Relaxed structures from a DFT study of interstitial H near the interface of pseudomorphic Si0.75Ge0.25 on Si(001)

They can include metastable forms and reference structures, such as a clean host or a free molecule. Learned potentials proposed many of the starting structures, and made any amorphous part.

A periodic cell (Ge30HSi210, net moment 1 μB), relaxed in r2SCAN:
241
Lattice="12.174 0 0 0 12.174 0 0 0 32.9198" pbc="T T T"
Si 7.913 0.602 0.692
Si 11.56 1.857 0.698
Si 3.036 3.035 0.715
Si 6.679 4.29 0.695
Ge 10.342 5.479 0.719
Si 1.828 6.688 0.713
Si 5.47 7.93 0.712
Ge 9.121 9.138 0.717
Ge 0.627 10.312 0.695
Si 4.268 11.568 0.719
Ge 0.012 0.028 2.09
Si 3.658 1.217 2.083
Ge 7.309 2.446 2.086
Si 10.966 3.636 2.109
Si 2.406 4.853 2.065
Si 6.105 6.111 2.059
Si 9.75 7.312 2.122
Si 1.229 8.483 2.111
Si 4.857 9.741 2.091
Si 8.473 10.98 2.09
Ge 4.249 5.496 3.44
Si 7.911 6.71 3.439
Si 1.864 0.609 3.468
Si 5.47 1.797 3.463
Si 9.162 3.029 3.479
Si 0.603 4.274 3.462
Si 11.581 7.894 3.477
Si 3.04 9.135 3.467
Si 6.672 10.353 3.463
Ge 10.308 11.567 3.498
Si 6.089 0.001 4.839
Si 3.612 7.316 4.841
Si 7.296 8.515 4.792
Si 10.974 9.708 4.829
Si 2.466 10.972 4.824
Si 9.722 1.242 4.892
Ge 1.211 2.433 4.867
Ge 4.87 3.625 4.876
Ge 8.533 4.877 4.854
Si 0.005 6.076 4.856
Si 7.89 0.635 6.221
Si 1.824 6.678 6.224
Ge 5.481 7.878 6.202
Ge 9.137 9.076 6.201
Ge 0.622 10.362 6.221
Si 4.263 11.609 6.199
Si 11.538 1.82 6.267
Si 3.032 3.045 6.281
Si 6.709 4.248 6.261
Si 10.384 5.461 6.25
Si 0.002 0.021 7.638
Si 3.659 1.219 7.615
Si 7.307 2.433 7.616
Si 10.963 3.644 7.634
Si 2.432 4.872 7.621
Si 6.083 6.048 7.622
Si 9.725 7.244 7.616
Si 1.211 8.493 7.581
Ge 4.883 9.778 7.595
Ge 8.54 10.97 7.61
Si 1.837 0.621 8.984
Si 5.48 1.845 8.974
Si 9.132 3.021 8.989
Si 0.617 4.258 8.997
Si 4.265 5.437 8.984
Si 7.908 6.641 8.97
Ge 11.558 7.907 8.998
Ge 3.009 9.136 8.995
Si 6.712 10.344 8.992
Si 10.379 11.565 9.017
Si 8.494 4.832 10.344
Ge 6.118 0.014 10.364
Si 9.735 1.201 10.359
Si 1.257 2.442 10.352
Si 4.871 3.635 10.373
Si 0.029 6.067 10.379
Ge 3.663 7.26 10.4
Ge 7.318 8.495 10.369
Si 10.956 9.752 10.404
Si 2.382 10.977 10.368
Ge 11.594 1.783 11.734
Si 3.051 3.041 11.749
Si 6.698 4.241 11.738
Ge 10.325 5.495 11.727
Si 7.952 0.609 11.771
Si 1.814 6.662 11.784
Si 5.503 7.863 11.784
Si 9.141 9.147 11.77
Si 0.612 10.332 11.761
Ge 4.226 11.568 11.754
Si 3.616 1.228 13.141
Si 7.322 2.43 13.107
Si 2.454 4.85 13.136
Si 6.11 6.047 13.136
Si 9.703 7.323 13.13
Si 1.245 8.513 13.115
Si 8.533 10.957 13.143
Ge 10.96 3.643 13.162
Ge 4.885 9.702 13.173
Si 0.014 12.123 13.154
Si 1.832 0.562 14.509
Ge 5.482 1.815 14.516
Si 9.092 3.042 14.51
Si 0.652 4.24 14.505
Si 4.284 5.455 14.498
Si 7.912 6.689 14.515
Ge 11.56 7.93 14.495
Si 3.027 9.093 14.54
Si 6.736 10.346 14.541
Si 10.357 11.542 14.507
Ge 9.721 1.204 15.899
Ge 1.232 2.405 15.91
Si 4.878 3.667 15.908
Si 8.506 4.853 15.869
Ge 0.025 6.054 15.907
Si 3.689 7.271 15.868
Si 7.321 8.512 15.895
Si 10.951 9.756 15.908
Si 2.436 10.93 15.892
Si 6.089 12.139 15.915
Si 10.321 5.417 17.244
Si 7.883 0.586 17.297
Si 11.558 1.81 17.304
Si 3.083 3.038 17.286
Si 6.701 4.265 17.266
Si 1.9 6.664 17.255
Si 5.491 7.908 17.255
Si 9.139 9.126 17.267
Si 0.606 10.345 17.263
Si 4.255 11.544 17.263
Si 3.667 1.2 18.635
Si 7.298 2.436 18.637
Si 10.95 3.636 18.649
Si 2.455 4.852 18.647
Si 6.096 6.09 18.632
Si 9.708 7.245 18.57
Si 1.29 8.499 18.567
Si 4.868 9.726 18.631
Si 8.512 10.937 18.649
Si 0.007 12.157 18.649
Si 11.686 7.576 19.738
Si 1.839 0.593 19.998
Si 5.479 1.826 20.006
Si 9.111 3.069 20.006
Si 0.626 4.214 19.995
Si 4.276 5.474 20.004
Si 7.913 6.71 20.005
Si 3.049 9.12 20.006
Si 6.682 10.35 20.006
Si 10.316 11.642 19.996
H 11.259 8.827 20.674
Si 6.083 0.005 21.37
Si 9.719 1.263 21.377
Si 1.228 2.406 21.367
Si 4.872 3.651 21.368
Si 8.509 4.89 21.367
Si 0.029 6.009 21.374
Si 3.659 7.299 21.364
Si 7.297 8.534 21.365
Si 2.439 10.95 21.361
Si 10.839 10.074 21.625
Si 7.904 0.618 22.737
Si 11.563 1.84 22.73
Si 3.043 3.049 22.727
Si 6.691 4.27 22.732
Si 10.34 5.491 22.723
Si 1.83 6.707 22.724
Si 5.477 7.921 22.732
Si 4.255 11.573 22.731
Si 9.062 9.157 22.799
Si 0.643 10.407 22.792
Si 0.004 0.046 24.13
Si 3.648 1.228 24.094
Si 7.299 2.445 24.095
Si 10.955 3.668 24.09
Si 2.431 4.878 24.088
Si 6.084 6.095 24.092
Si 9.741 7.312 24.096
Si 1.208 8.526 24.093
Si 4.863 9.749 24.093
Si 8.486 10.989 24.137
Si 1.832 0.645 25.48
Si 5.472 1.837 25.456
Si 9.129 3.052 25.451
Si 0.606 4.278 25.453
Si 4.256 5.489 25.451
Si 7.91 6.703 25.453
Si 11.559 7.926 25.459
Si 3.036 9.143 25.451
Si 6.664 10.368 25.483
Si 10.342 11.582 25.466
Si 6.065 0.019 26.834
Si 9.735 1.233 26.826
Si 1.218 2.466 26.832
Si 4.863 3.664 26.813
Si 8.516 4.875 26.815
Si 12.169 6.099 26.818
Si 3.646 7.316 26.81
Si 7.3 8.53 26.816
Si 10.951 9.753 26.821
Si 2.43 10.971 26.816
Si 7.903 0.62 28.18
Si 11.564 1.843 28.183
Si 3.045 3.065 28.186
Si 6.689 4.267 28.175
Si 10.342 5.483 28.175
Si 1.824 6.71 28.175
Si 5.473 7.918 28.17
Si 9.124 9.141 28.177
Si 0.607 10.36 28.176
Si 4.245 11.58 28.189
Si 0.001 0.012 29.535
Si 3.642 1.234 29.547
Si 7.293 2.442 29.541
Si 10.952 3.664 29.547
Si 2.435 4.889 29.541
Si 6.075 6.092 29.534
Si 9.73 7.309 29.531
Si 1.218 8.535 29.536
Si 4.868 9.743 29.53
Si 8.516 10.968 29.538
Si 1.821 0.619 30.905
Si 5.47 1.834 30.91
Si 9.121 3.047 30.899
Si 0.613 4.273 30.899
Si 4.256 5.49 30.909
Si 7.9 6.702 30.889
Si 11.561 7.915 30.883
Si 3.051 9.132 30.896
Si 6.688 10.355 30.894
Si 10.348 11.58 30.891
Si 8.493 4.873 32.245
Si 7.274 8.521 32.247
Si 10.951 9.741 32.226
Si 2.47 10.966 32.246
Si 6.084 0.002 32.264
Si 9.739 1.224 32.264
Si 1.215 2.445 32.263
Si 4.854 3.66 32.27
Si 0.016 6.104 32.252
Si 3.649 7.312 32.274

A periodic cell (Ge30HSi210, charge +1), relaxed in r2SCAN:
241
Lattice="12.174 0 0 0 12.174 0 0 0 32.9198" pbc="T T T"
Si 7.921 0.6 0.698
Si 11.569 1.854 0.703
Si 3.044 3.033 0.721
Si 6.687 4.287 0.7
Ge 10.35 5.476 0.725
Si 1.836 6.686 0.719
Si 5.477 7.927 0.717
Ge 9.128 9.136 0.723
Ge 0.635 10.31 0.701
Si 4.276 11.566 0.725
Ge 0.02 0.026 2.096
Si 3.666 1.216 2.089
Ge 7.317 2.444 2.091
Si 10.975 3.634 2.114
Si 2.414 4.851 2.07
Si 6.112 6.109 2.064
Si 9.757 7.31 2.127
Si 1.237 8.481 2.116
Si 4.865 9.739 2.096
Si 8.48 10.979 2.096
Ge 4.256 5.495 3.445
Si 7.919 6.709 3.444
Si 1.871 0.609 3.474
Si 5.477 1.797 3.467
Si 9.169 3.029 3.483
Si 0.61 4.274 3.466
Si 11.588 7.894 3.482
Si 3.048 9.134 3.472
Si 6.679 10.352 3.467
Ge 10.315 11.567 3.502
Si 6.096 0.001 4.844
Si 3.62 7.317 4.845
Si 7.303 8.515 4.796
Si 10.981 9.708 4.833
Si 2.473 10.972 4.829
Si 9.729 1.242 4.897
Ge 1.218 2.433 4.872
Ge 4.877 3.625 4.88
Ge 8.54 4.877 4.858
Si 0.012 6.076 4.861
Si 7.896 0.636 6.225
Si 1.831 6.679 6.227
Ge 5.488 7.88 6.207
Ge 9.144 9.077 6.205
Ge 0.628 10.363 6.225
Si 4.27 11.611 6.203
Si 11.544 1.822 6.271
Si 3.039 3.046 6.285
Si 6.715 4.249 6.264
Si 10.39 5.462 6.253
Si 0.008 0.023 7.642
Si 3.665 1.22 7.619
Si 7.312 2.435 7.62
Si 10.967 3.646 7.638
Si 2.438 4.873 7.624
Si 6.089 6.049 7.625
Si 9.731 7.246 7.619
Si 1.217 8.495 7.583
Ge 4.89 9.78 7.598
Ge 8.547 10.971 7.613
Si 1.843 0.623 8.987
Si 5.486 1.848 8.977
Si 9.136 3.024 8.993
Si 0.622 4.261 8.999
Si 4.271 5.44 8.986
Si 7.913 6.644 8.973
Ge 11.564 7.91 9
Ge 3.015 9.139 8.997
Si 6.719 10.348 8.996
Si 10.384 11.568 9.019
Si 8.497 4.837 10.348
Ge 6.125 0.019 10.369
Si 9.74 1.205 10.362
Si 1.263 2.446 10.354
Si 4.877 3.639 10.376
Si 0.035 6.07 10.38
Ge 3.668 7.264 10.402
Ge 7.323 8.498 10.371
Si 10.962 9.755 10.405
Si 2.388 10.98 10.37
Ge 11.6 1.788 11.735
Si 6.7 4.247 11.743
Ge 10.33 5.5 11.727
Si 7.959 0.616 11.776
Si 3.056 3.045 11.751
Si 1.82 6.665 11.785
Si 5.507 7.868 11.786
Si 9.146 9.152 11.771
Si 0.617 10.335 11.762
Ge 4.232 11.572 11.755
Si 3.622 1.232 13.141
Si 7.328 2.439 13.113
Si 2.459 4.855 13.138
Si 6.11 6.054 13.143
Si 9.706 7.327 13.13
Si 1.251 8.517 13.115
Si 8.537 10.961 13.143
Ge 10.965 3.648 13.163
Ge 4.889 9.706 13.173
Si 0.02 12.128 13.153
Si 1.837 0.566 14.508
Ge 5.487 1.821 14.517
Si 9.101 3.053 14.517
Si 0.658 4.242 14.505
Si 4.282 5.462 14.507
Si 7.916 6.695 14.517
Ge 11.565 7.936 14.493
Si 3.03 9.099 14.541
Si 6.74 10.351 14.541
Si 10.361 11.549 14.504
Ge 9.726 1.208 15.899
Ge 1.24 2.408 15.908
Si 4.884 3.671 15.91
Si 8.51 4.865 15.879
Ge 0.031 6.059 15.902
Si 3.688 7.282 15.877
Si 7.321 8.517 15.895
Si 10.956 9.761 15.903
Si 2.443 10.936 15.893
Si 6.093 12.144 15.914
Si 10.335 5.42 17.247
Si 7.888 0.59 17.294
Si 11.566 1.813 17.299
Si 3.089 3.039 17.286
Si 6.706 4.266 17.27
Si 1.898 6.662 17.261
Si 5.495 7.912 17.259
Si 9.143 9.133 17.261
Si 0.608 10.352 17.258
Si 4.261 11.549 17.264
Si 3.675 1.205 18.636
Si 7.303 2.435 18.638
Si 6.097 6.091 18.634
Si 9.701 7.256 18.576
Si 1.297 8.517 18.576
Si 4.874 9.731 18.631
Si 8.509 10.94 18.647
Si 0.021 12.166 18.649
Si 10.956 3.635 18.651
Si 2.466 4.852 18.65
Si 11.682 7.598 19.766
Si 1.847 0.606 20.001
Si 5.486 1.826 20.009
Si 9.12 3.06 20.005
Si 0.633 4.217 19.992
Si 4.282 5.474 20.011
Si 7.915 6.698 20.012
Si 3.062 9.123 20.015
Si 6.686 10.35 20.009
Si 10.323 11.64 19.984
H 11.264 8.836 20.665
Si 6.091 0.004 21.372
Si 9.726 1.26 21.388
Si 1.235 2.415 21.375
Si 4.879 3.65 21.373
Si 8.516 4.876 21.372
Si 0.036 6.011 21.395
Si 3.67 7.298 21.37
Si 7.299 8.53 21.364
Si 2.452 10.961 21.362
Si 10.858 10.049 21.605
Si 7.907 0.617 22.742
Si 11.572 1.841 22.737
Si 3.052 3.049 22.735
Si 6.698 4.263 22.739
Si 10.341 5.481 22.732
Si 1.847 6.704 22.735
Si 5.486 7.914 22.74
Si 4.268 11.571 22.738
Si 9.071 9.138 22.797
Si 0.664 10.394 22.793
Si 0.006 0.042 24.134
Si 3.658 1.225 24.099
Si 7.307 2.442 24.104
Si 10.963 3.664 24.104
Si 2.441 4.873 24.1
Si 6.092 6.089 24.1
Si 9.753 7.303 24.11
Si 1.218 8.518 24.108
Si 4.874 9.744 24.097
Si 8.503 10.989 24.138
Si 1.843 0.632 25.479
Si 5.481 1.832 25.462
Si 9.135 3.047 25.462
Si 0.615 4.272 25.463
Si 4.267 5.483 25.46
Si 7.917 6.696 25.462
Si 11.569 7.919 25.473
Si 3.05 9.136 25.46
Si 6.68 10.355 25.482
Si 10.351 11.576 25.479
Si 6.081 0.011 26.833
Si 9.743 1.23 26.835
Si 1.224 2.454 26.834
Si 4.873 3.657 26.821
Si 8.526 4.87 26.825
Si 0.005 6.091 26.829
Si 3.657 7.309 26.819
Si 7.312 8.523 26.823
Si 10.961 9.746 26.831
Si 2.44 10.964 26.823
Si 7.913 0.614 28.187
Si 11.573 1.837 28.191
Si 3.053 3.055 28.189
Si 6.697 4.262 28.183
Si 10.35 5.478 28.185
Si 1.834 6.704 28.184
Si 5.484 7.913 28.178
Si 9.134 9.136 28.187
Si 0.617 10.354 28.184
Si 4.259 11.572 28.191
Si 0.011 0.007 29.543
Si 7.303 2.437 29.549
Si 2.443 4.881 29.546
Si 6.085 6.087 29.541
Si 9.739 7.304 29.54
Si 1.227 8.529 29.544
Si 4.878 9.738 29.537
Si 8.526 10.964 29.546
Si 3.654 1.227 29.55
Si 10.961 3.659 29.555
Si 1.832 0.613 30.909
Si 5.479 1.83 30.915
Si 9.13 3.043 30.906
Si 0.622 4.269 30.906
Si 4.263 5.484 30.913
Si 7.909 6.699 30.896
Si 11.57 7.911 30.891
Si 3.06 9.128 30.902
Si 6.697 10.352 30.901
Si 10.357 11.576 30.898
Si 10.96 9.738 32.233
Si 6.092 -0.001 32.27
Si 9.748 1.22 32.271
Si 1.225 2.441 32.268
Si 4.863 3.656 32.276
Si 8.501 4.869 32.251
Si 0.025 6.1 32.259
Si 3.657 7.307 32.279
Si 7.282 8.517 32.254
Si 2.479 10.963 32.252

A periodic cell (Ge30HSi210, charge +1), relaxed in r2SCAN:
241
Lattice="12.174 0 0 0 12.174 0 0 0 32.9198" pbc="T T T"
Si 7.924 0.595 0.695
Si 11.573 1.849 0.699
Si 3.046 3.028 0.716
Si 6.689 4.282 0.696
Ge 10.352 5.471 0.72
Si 1.838 6.681 0.714
Si 5.478 7.921 0.713
Ge 9.13 9.131 0.72
Ge 0.637 10.305 0.698
Si 4.278 11.561 0.721
Ge 0.022 0.022 2.092
Si 3.667 1.212 2.085
Ge 7.318 2.44 2.087
Si 10.977 3.63 2.109
Si 2.416 4.847 2.066
Si 6.114 6.104 2.06
Si 9.759 7.306 2.123
Si 1.239 8.477 2.112
Si 4.866 9.735 2.092
Si 8.482 10.975 2.092
Ge 4.257 5.495 3.441
Si 7.919 6.708 3.44
Si 1.871 0.608 3.47
Si 5.477 1.796 3.463
Si 9.17 3.028 3.478
Si 0.611 4.273 3.462
Si 11.588 7.893 3.478
Si 3.048 9.134 3.468
Si 6.679 10.351 3.463
Ge 10.315 11.566 3.499
Si 6.096 0.002 4.84
Si 3.62 7.318 4.841
Si 7.304 8.516 4.792
Si 10.981 9.709 4.83
Si 2.473 10.972 4.826
Si 9.728 1.243 4.893
Ge 1.217 2.433 4.869
Ge 4.877 3.625 4.876
Ge 8.54 4.877 4.853
Si 0.012 6.076 4.856
Si 7.895 0.64 6.221
Si 10.389 5.466 6.249
Si 1.83 6.683 6.223
Ge 5.487 7.885 6.203
Ge 9.143 9.081 6.201
Ge 0.627 10.368 6.221
Si 4.268 11.615 6.199
Si 11.542 1.827 6.267
Si 3.037 3.05 6.28
Si 6.714 4.253 6.26
Si 0.006 0.029 7.637
Si 3.663 1.226 7.615
Si 7.31 2.44 7.616
Si 10.964 3.652 7.634
Si 2.436 4.879 7.619
Si 6.088 6.055 7.62
Si 9.73 7.25 7.615
Si 1.216 8.5 7.579
Ge 4.889 9.786 7.595
Ge 8.545 10.976 7.609
Si 1.839 0.633 8.982
Si 5.482 1.857 8.973
Si 9.132 3.034 8.99
Si 0.619 4.27 8.994
Si 4.269 5.449 8.98
Si 7.911 6.652 8.969
Ge 11.562 7.918 8.996
Ge 3.013 9.146 8.993
Si 6.717 10.357 8.994
Si 10.382 11.577 9.017
Si 1.259 2.457 10.349
Si 8.492 4.847 10.347
Ge 6.122 0.029 10.366
Si 9.737 1.216 10.358
Si 4.874 3.65 10.371
Si 0.032 6.08 10.376
Ge 3.666 7.272 10.398
Ge 7.32 8.506 10.367
Si 10.959 9.764 10.401
Si 2.383 10.989 10.363
Ge 11.595 1.803 11.731
Si 3.052 3.063 11.744
Si 6.693 4.26 11.743
Ge 10.326 5.512 11.724
Ge 4.225 11.585 11.747
Si 7.955 0.634 11.775
Si 1.816 6.678 11.78
Si 5.504 7.877 11.782
Si 9.142 9.164 11.767
Si 0.613 10.348 11.757
Si 3.621 1.251 13.129
Si 7.327 2.458 13.116
Si 2.454 4.87 13.136
Si 6.1 6.066 13.146
Si 9.701 7.34 13.126
Si 1.246 8.53 13.11
Si 8.531 10.977 13.137
Si 0.016 12.143 13.146
Ge 10.961 3.663 13.162
Ge 4.88 9.718 13.162
Si 1.835 0.591 14.493
Ge 5.48 1.837 14.512
Si 9.1 3.077 14.523
Si 0.653 4.261 14.504
Si 4.269 5.481 14.514
Si 7.911 6.705 14.513
Ge 11.558 7.953 14.489
Si 3.025 9.11 14.537
Si 6.727 10.37 14.526
Si 10.356 11.568 14.497
Ge 9.723 1.227 15.896
Ge 1.237 2.427 15.902
Si 4.879 3.686 15.909
Si 8.516 4.891 15.895
Ge 0.023 6.079 15.901
Si 3.664 7.298 15.894
Si 7.298 8.532 15.871
Si 10.948 9.781 15.895
Si 2.45 10.963 15.868
Si 6.088 12.159 15.907
Si 9.109 9.165 17.231
Si 0.614 10.401 17.226
Si 7.882 0.606 17.286
Si 11.563 1.84 17.294
Si 3.082 3.055 17.286
Si 6.703 4.277 17.267
Si 10.341 5.468 17.27
Si 1.862 6.695 17.284
Si 5.487 7.921 17.256
Si 4.259 11.56 17.259
Si 0.006 0.014 18.64
Si 3.671 1.215 18.633
Si 7.298 2.445 18.633
Si 6.096 6.098 18.63
Si 9.68 7.315 18.573
Si 1.277 8.579 18.57
Si 4.873 9.739 18.627
Si 8.508 10.961 18.638
Si 10.942 3.656 18.652
Si 2.464 4.874 18.652
Si 11.471 8.225 19.761
Si 1.848 0.589 19.993
Si 5.487 1.823 20.005
Si 9.12 3.043 20.005
Si 0.644 4.182 19.982
Si 4.286 5.472 20.01
Si 7.91 6.709 20.01
Si 3.058 9.135 20.009
Si 6.691 10.348 20.002
Si 10.335 11.604 19.986
H 11.902 6.996 20.667
Si 9.733 1.232 21.374
Si 1.242 2.386 21.382
Si 4.884 3.644 21.371
Si 8.519 4.868 21.357
Si 3.668 7.296 21.358
Si 7.298 8.528 21.368
Si 10.936 9.812 21.389
Si 2.455 10.954 21.369
Si 6.095 12.173 21.367
Si 0.113 5.774 21.602
Si 7.918 0.599 22.734
Si 11.572 1.807 22.733
Si 3.063 3.03 22.735
Si 6.705 4.255 22.735
Si 5.483 7.909 22.736
Si 9.124 9.121 22.731
Si 0.63 10.344 22.728
Si 4.276 11.562 22.734
Si 10.306 5.432 22.789
Si 1.901 6.686 22.794
Si 3.665 1.207 24.099
Si 7.314 2.424 24.095
Si 10.964 3.608 24.129
Si 2.469 4.834 24.131
Si 6.097 6.08 24.094
Si 9.752 7.307 24.105
Si 1.217 8.521 24.105
Si 4.878 9.735 24.095
Si 8.53 10.95 24.099
Si 0.007 12.16 24.1
Si 1.835 0.603 25.457
Si 5.49 1.817 25.458
Si 9.128 3.018 25.476
Si 0.62 4.25 25.471
Si 4.29 5.466 25.477
Si 7.921 6.687 25.458
Si 11.574 7.905 25.469
Si 3.054 9.128 25.456
Si 6.703 10.338 25.458
Si 10.355 11.554 25.462
Si 9.747 1.199 26.833
Si 1.228 2.423 26.827
Si 4.888 3.636 26.828
Si 8.529 4.859 26.82
Si 0.009 6.078 26.827
Si 3.66 7.299 26.816
Si 7.315 8.514 26.818
Si 10.965 9.733 26.825
Si 2.443 10.952 26.818
Si 6.096 12.164 26.819
Si 7.916 0.595 28.186
Si 11.575 1.819 28.187
Si 3.057 3.036 28.183
Si 6.707 4.249 28.187
Si 10.353 5.466 28.181
Si 1.838 6.691 28.18
Si 5.488 7.904 28.174
Si 9.138 9.123 28.182
Si 0.621 10.342 28.179
Si 4.269 11.559 28.18
Si 3.663 1.212 29.544
Si 7.311 2.422 29.547
Si 10.965 3.645 29.549
Si 2.447 4.865 29.538
Si 6.088 6.077 29.538
Si 9.742 7.293 29.537
Si 1.23 8.518 29.539
Si 4.882 9.729 29.532
Si 8.529 10.949 29.546
Si 0.014 12.166 29.541
Si 1.838 0.603 30.904
Si 5.484 1.821 30.911
Si 9.135 3.032 30.904
Si 0.625 4.259 30.9
Si 4.265 5.474 30.907
Si 7.911 6.69 30.893
Si 11.572 7.902 30.887
Si 3.063 9.12 30.897
Si 6.699 10.342 30.899
Si 10.36 11.566 30.896
Si 8.504 4.861 32.246
Si 10.962 9.729 32.23
Si 2.482 10.954 32.249
Si 9.753 1.211 32.269
Si 1.229 2.432 32.262
Si 4.866 3.648 32.271
Si 0.027 6.091 32.253
Si 3.659 7.299 32.273
Si 7.284 8.509 32.252
Si 6.096 12.165 32.267
